Relaxed surfaces of C4V6Ag3 (P-31m)

Miller indices refer to the conventional cell with roughly a = 5.0 Å, c = 13.9 Å. A slab's termination, or an adsorbate's site, needn't be the most stable one. Unless it was free, the lattice is the bulk crystal's, which may come from another functional.

A (0001) slab (6 Ag, 8 C and 12 V atoms), relaxed in r2SCAN:
26
Lattice="5.0593 0 0 -2.5297 4.3815 0 0 0 26.1079" pbc="T T F"
Ag 3.377 0 7.299
Ag 0.841 1.457 7.299
Ag -1.688 2.924 7.299
V 2.53 1.461 9.556
V 0 2.921 9.556
V 0 0 9.662
C 1.681 0 10.636
C -0.84 1.455 10.636
C 1.689 2.926 10.636
V 3.255 0 11.816
V 0.902 1.562 11.816
V -1.628 2.819 11.816
C 2.53 1.461 13.054
C 0 2.921 13.054
V 1.804 0 14.292
V -0.902 1.562 14.292
V 1.628 2.819 14.292
C 3.379 0 15.472
C 0.84 1.455 15.472
C -1.689 2.926 15.472
V 0 0 16.446
V 2.53 1.461 16.552
V 0 2.921 16.552
Ag 1.683 0 18.809
Ag -0.841 1.457 18.809
Ag 1.688 2.924 18.809

A (0001) slab with O added as an adsorbate (18 Ag, 24 C, 1 O and 36 V atoms), relaxed in r2SCAN with the first 42 atoms held:
79
Lattice="0 8.763 0 -7.589 4.3815 0 0 0 26.1079" pbc="T T F"
Ag -1.688 2.924 6.049
Ag -4.212 4.382 6.049
Ag -6.748 5.839 6.049
Ag -1.688 5.839 6.049
Ag -4.218 7.306 6.049
Ag -6.742 8.763 6.049
Ag -1.683 8.763 6.049
Ag -4.218 10.22 6.049
Ag -6.748 11.687 6.049
V -2.53 1.461 8.306
V -5.059 2.921 8.306
V 0 2.921 8.306
V -5.059 5.842 8.306
V 0 5.842 8.306
V -2.53 7.303 8.306
V 0 0 8.412
V -2.53 4.382 8.412
V -5.059 8.763 8.412
C -0.84 1.455 9.386
C -3.37 2.926 9.386
C -5.908 4.382 9.386
C -0.849 4.382 9.386
C -3.37 5.837 9.386
C -5.9 7.308 9.386
C -0.84 7.308 9.386
C -3.379 8.763 9.386
C -5.9 10.218 9.386
V -1.628 2.819 10.566
V -4.334 4.382 10.566
V -6.687 5.944 10.566
V -1.628 5.944 10.566
V -4.157 7.201 10.566
V -6.863 8.763 10.566
V -1.804 8.763 10.566
V -4.157 10.325 10.566
V -6.687 11.582 10.566
C -2.53 1.461 11.804
C -5.059 2.921 11.804
C 0 2.921 11.804
C -5.059 5.842 11.804
C 0 5.842 11.804
C -2.53 7.303 11.804
V -0.901 1.559 13.039
V -3.433 2.817 13.046
V -5.788 4.381 13.039
V -0.729 4.381 13.042
V -3.431 5.941 13.042
V -5.961 7.201 13.036
V -0.903 7.199 13.044
V -3.257 8.763 13.046
V -5.96 10.324 13.046
C -1.689 2.927 14.219
C -4.209 4.382 14.219
C -6.751 5.834 14.208
C -1.691 5.835 14.228
C -4.218 7.307 14.223
C -6.741 8.764 14.223
C -1.681 8.762 14.225
C -4.221 10.215 14.225
C -6.749 11.688 14.225
V -7.587 4.384 15.195
V -2.53 4.381 15.2
V -5.065 8.754 15.203
V -2.518 1.466 15.304
V -5.06 2.934 15.304
V -5.067 5.842 15.286
V -0.005 5.842 15.305
V -7.585 7.295 15.286
V -2.527 7.299 15.305
Ag -3.374 2.919 17.541
Ag -0.855 4.392 17.533
Ag -3.358 5.838 17.533
Ag -0.842 7.304 17.547
Ag -3.381 8.769 17.533
Ag -5.894 10.219 17.533
Ag -0.896 1.451 17.575
Ag -5.885 4.331 17.575
Ag -5.874 7.352 17.57
O -6.739 5.854 18.822

A (0001) slab with O added as an adsorbate (18 Ag, 24 C, 1 O and 36 V atoms), relaxed in r2SCAN with the first 42 atoms held:
79
Lattice="0 8.763 0 -7.589 4.3815 0 0 0 26.1079" pbc="T T F"
Ag -1.688 2.924 6.049
Ag -4.212 4.382 6.049
Ag -6.748 5.839 6.049
Ag -1.688 5.839 6.049
Ag -4.218 7.306 6.049
Ag -6.742 8.763 6.049
Ag -1.683 8.763 6.049
Ag -4.218 10.22 6.049
Ag -6.748 11.687 6.049
V -2.53 1.461 8.306
V -5.059 2.921 8.306
V 0 2.921 8.306
V -5.059 5.842 8.306
V 0 5.842 8.306
V -2.53 7.303 8.306
V 0 0 8.412
V -2.53 4.382 8.412
V -5.059 8.763 8.412
C -0.84 1.455 9.386
C -3.37 2.926 9.386
C -5.908 4.382 9.386
C -0.849 4.382 9.386
C -3.37 5.837 9.386
C -5.9 7.308 9.386
C -0.84 7.308 9.386
C -3.379 8.763 9.386
C -5.9 10.218 9.386
V -1.628 2.819 10.566
V -4.334 4.382 10.566
V -6.687 5.944 10.566
V -1.628 5.944 10.566
V -4.157 7.201 10.566
V -6.863 8.763 10.566
V -1.804 8.763 10.566
V -4.157 10.325 10.566
V -6.687 11.582 10.566
C -2.53 1.461 11.804
C -5.059 2.921 11.804
C 0 2.921 11.804
C -5.059 5.842 11.804
C 0 5.842 11.804
C -2.53 7.303 11.804
V -0.899 1.557 13.035
V -3.434 2.815 13.041
V -5.791 4.382 13.035
V -0.721 4.382 13.041
V -3.434 5.948 13.041
V -0.899 7.206 13.035
V -5.96 7.202 13.054
V -3.257 8.763 13.054
V -5.96 10.324 13.054
C -1.694 2.934 14.199
C -4.201 4.382 14.199
C -6.748 5.839 14.237
C -1.694 5.829 14.199
C -4.219 7.308 14.234
C -6.74 8.763 14.234
C -1.683 8.763 14.237
C -4.219 10.218 14.234
C -6.748 11.687 14.237
V 0 0 15.202
V -2.53 4.382 15.185
V -5.059 8.763 15.219
V -2.511 1.485 15.296
V -5.048 2.95 15.296
V -0.031 2.917 15.296
V -5.048 5.813 15.296
V -0.031 5.846 15.296
V -2.511 7.278 15.296
Ag -3.37 2.926 17.535
Ag -0.849 4.382 17.535
Ag -3.37 5.837 17.535
Ag -5.893 7.319 17.518
Ag -3.391 8.763 17.518
Ag -5.893 10.207 17.518
Ag -0.846 1.465 17.606
Ag -5.897 4.382 17.606
Ag -0.846 7.298 17.606
O 0 0 18.94
